Relaxed crystal structures

Sc5MgAu6 (Immm), relaxed in r2SCAN+rVV10:
{"group": "Immm", "cell": {"a": 4.727, "b": 6.755, "c": 14.197}, "sites": [["Sc", "2a", 0, 0, 0], ["Sc", "4i", 0, 0, 0.3387], ["Sc", "4j", 0.5, 0, 0.168], ["Mg", "2d", 0.5, 0, 0.5], ["Au", "4h", 0, 0.2588, 0.5], ["Au", "8l", 0, 0.2419, 0.1718]]}

Sc2Au2Tl (P4/mbm), relaxed in r2SCAN+rVV10:
{"group": "P4/mbm", "cell": {"a": 7.72, "c": 3.398}, "sites": [["Sc", "4g", 0.1659, 0.6659, 0], ["Au", "4h", 0.3707, 0.8707, 0.5], ["Tl", "2b", 0, 0, 0.5]]}

LaSc4Au5 (P4/mmm), relaxed in r2SCAN+rVV10:
{"group": "P4/mmm", "cell": {"a": 3.403, "c": 17.534}, "sites": [["La", "1a", 0, 0, 0], ["Sc", "2g", 0, 0, 0.2143], ["Sc", "2g", 0, 0, 0.4049], ["Au", "1d", 0.5, 0.5, 0.5], ["Au", "2h", 0.5, 0.5, 0.1277], ["Au", "2h", 0.5, 0.5, 0.3085]]}

Sc2AuZn (P4/mmm), relaxed in r2SCAN+rVV10:
{"group": "P4/mmm", "cell": {"a": 4.71, "c": 3.364}, "sites": [["Sc", "2e", 0, 0.5, 0.5], ["Au", "1a", 0, 0, 0], ["Zn", "1c", 0.5, 0.5, 0]]}

Sc2CuAu (P4/mmm), relaxed in r2SCAN+rVV10:
{"group": "P4/mmm", "cell": {"a": 4.659, "c": 3.327}, "sites": [["Sc", "2e", 0, 0.5, 0.5], ["Au", "1a", 0, 0, 0], ["Cu", "1c", 0.5, 0.5, 0]]}

Sc2Au2Sn (P4/mbm), relaxed in r2SCAN+rVV10:
{"group": "P4/mbm", "cell": {"a": 7.58, "c": 3.496}, "sites": [["Sc", "4g", 0.1672, 0.6672, 0], ["Au", "4h", 0.3702, 0.8702, 0.5], ["Sn", "2b", 0, 0, 0.5]]}

ScPd2Au (Pmmn), relaxed in r2SCAN+rVV10:
{"group": "Pmmn", "origin": 2, "cell": {"a": 4.607, "b": 5.732, "c": 4.927}, "sites": [["Sc", "2a", 0.25, 0.25, 0.1736], ["Pd", "4e", 0.25, 0.0013, 0.6735], ["Au", "2b", 0.25, 0.75, 0.1825]]}

Sc4Au3Al (R-3m), relaxed in r2SCAN+rVV10:
{"group": "R-3m", "cell": {"a": 4.755, "c": 23.573}, "sites": [["Sc", "6c", 0, 0, 0.1206], ["Sc", "6c", 0, 0, 0.3731], ["Au", "3a", 0, 0, 0], ["Au", "6c", 0, 0, 0.2385], ["Al", "3b", 0, 0, 0.5]]}

ScAuSi (P-6m2), relaxed in r2SCAN+rVV10:
{"group": "P-6m2", "cell": {"a": 4.213, "c": 6.83}, "sites": [["Sc", "1a", 0, 0, 0], ["Sc", "1b", 0, 0, 0.5], ["Au", "2h", "1/3", "2/3", 0.2148], ["Si", "2i", "2/3", "1/3", 0.2953]]}

Sc2RuAu (Fm-3m), relaxed in r2SCAN+rVV10:
{"group": "Fm-3m", "cell": {"a": 6.541}, "sites": [["Sc", "8c", 0.25, 0.25, 0.25], ["Ru", "4a", 0, 0, 0], ["Au", "4b", 0.5, 0.5, 0.5]]}

Sc2OsAu (Fm-3m), relaxed in r2SCAN+rVV10:
{"group": "Fm-3m", "cell": {"a": 6.541}, "sites": [["Sc", "8c", 0.25, 0.25, 0.25], ["Os", "4a", 0, 0, 0], ["Au", "4b", 0.5, 0.5, 0.5]]}
